Relaxed crystal structures

Al3AsS3 (C2221), relaxed in r2SCAN+rVV10:
{"group": "C222_1", "cell": {"a": 10.483, "b": 10.973, "c": 5.346}, "sites": [["Al", "4a", 0.8617, 0, 0], ["Al", "8c", 0.8791, 0.255, 0.5361], ["As", "4b", 0, 0.1248, 0.25], ["S", "4b", 0, 0.6203, 0.25], ["S", "8c", 0.7412, 0.1291, 0.7624]]}

BeSi3B21As3 (Cm), relaxed in r2SCAN+rVV10:
{"group": "Cm", "cell": {"a": 8.866, "b": 6.181, "c": 11.037, "beta": 112.34}, "sites": [["Be", "2a", 0, 0, 0], ["Si", "2a", 0.152, 0, 0.5622], ["Si", "2a", 0.2495, 0, 0.0276], ["Si", "2a", 0.7474, 0, 0.532], ["B", "2a", 0.1024, 0, 0.7238], ["B", "2a", 0.3924, 0, 0.2178], ["B", "2a", 0.5024, 0, 0.4941], ["B", "2a", 0.5984, 0, 0.2283], ["B", "2a", 0.8967, 0, 0.7172], ["B", "4b", 0.0131, 0.2699, 0.2778], ["B", "4b", 0.0181, 0.2325, 0.7718], ["B", "4b", 0.0866, 0.2616, 0.4479], ["B", "4b", 0.0909, 0.2377, 0.942], ["B", "4b", 0.2248, 0.3331, 0.3603], ["B", "4b", 0.23, 0.1682, 0.856], ["B", "4b", 0.3773, 0.1537, 0.3565], ["B", "4b", 0.3816, 0.3431, 0.85], ["As", "2a", 0.4453, 0, 0.6556], ["As", "2a", 0.651, 0, 0.0611], ["As", "2a", 0.9475, 0, 0.1673]]}

LiBeB5As (Cmce), relaxed in r2SCAN+rVV10:
{"group": "Cmce", "cell": {"a": 6.13, "b": 11.149, "c": 8.732}, "sites": [["As", "8f", 0, 0.3281, 0.1088], ["Li", "8f", 0, 0.1641, 0.3298], ["B", "8f", 0, 0.1475, 0.0511], ["Be", "8f", 0, 0.1033, 0.8396], ["B", "16g", 0.2349, 0.0762, 0.9707], ["B", "16g", 0.1645, 0.0426, 0.1629]]}

LiBeB5As (Cmce), relaxed in r2SCAN+rVV10:
{"group": "Cmce", "cell": {"a": 6.138, "b": 11.668, "c": 8.5}, "sites": [["As", "8f", 0, 0.3435, 0.1226], ["Li", "8f", 0, 0.1698, 0.3359], ["Be", "8f", 0, 0.1589, 0.053], ["B", "8f", 0, 0.0874, 0.8478], ["B", "16g", 0.2334, 0.0721, 0.9654], ["B", "16g", 0.1613, 0.0421, 0.1656]]}

LiBeB5As (P21/c), relaxed in r2SCAN+rVV10:
{"group": "P2_1/c", "cell": {"a": 6.281, "b": 8.813, "c": 6.252, "beta": 119.86}, "sites": [["As", "4e", 0.6769, 0.1192, 0.3373], ["Li", "4e", 0.3487, 0.3388, 0.1737], ["Be", "4e", 0.0984, 0.1711, 0.2168], ["B", "4e", 0.3099, 0.042, 0.159], ["B", "4e", 0.1924, 0.8502, 0.1009], ["B", "4e", 0.1504, 0.9625, 0.307], ["B", "4e", 0.16, 0.9648, 0.854], ["B", "4e", 0.1025, 0.1539, 0.9005]]}

LiBeB5As (C2/m), relaxed in r2SCAN+rVV10:
{"group": "C2/m", "cell": {"a": 11.391, "b": 6.14, "c": 8.608, "beta": 86.68}, "sites": [["As", "4i", 0.335, 0, 0.1146], ["As", "4i", 0.1649, 0, 0.6135], ["Li", "4i", 0.1612, 0, 0.3248], ["Li", "4i", 0.3244, 0, 0.8359], ["Be", "4i", 0.1582, 0, 0.0424], ["Be", "4i", 0.3989, 0, 0.3437], ["B", "4i", 0.0908, 0, 0.8424], ["B", "4i", 0.3523, 0, 0.5611], ["B", "8j", 0.0734, 0.2335, 0.9618], ["B", "8j", 0.0411, 0.1618, 0.1619], ["B", "8j", 0.4249, 0.2345, 0.474], ["B", "8j", 0.4567, 0.1643, 0.6667]]}

LiZnAsS4 (I-4), relaxed in r2SCAN+rVV10:
{"group": "I-4", "cell": {"a": 5.755, "c": 9.208}, "sites": [["As", "2a", 0, 0, 0], ["Zn", "2c", 0, 0.5, 0.25], ["Li", "2d", 0, 0.5, 0.75], ["S", "8g", 0.2244, 0.238, 0.1187]]}
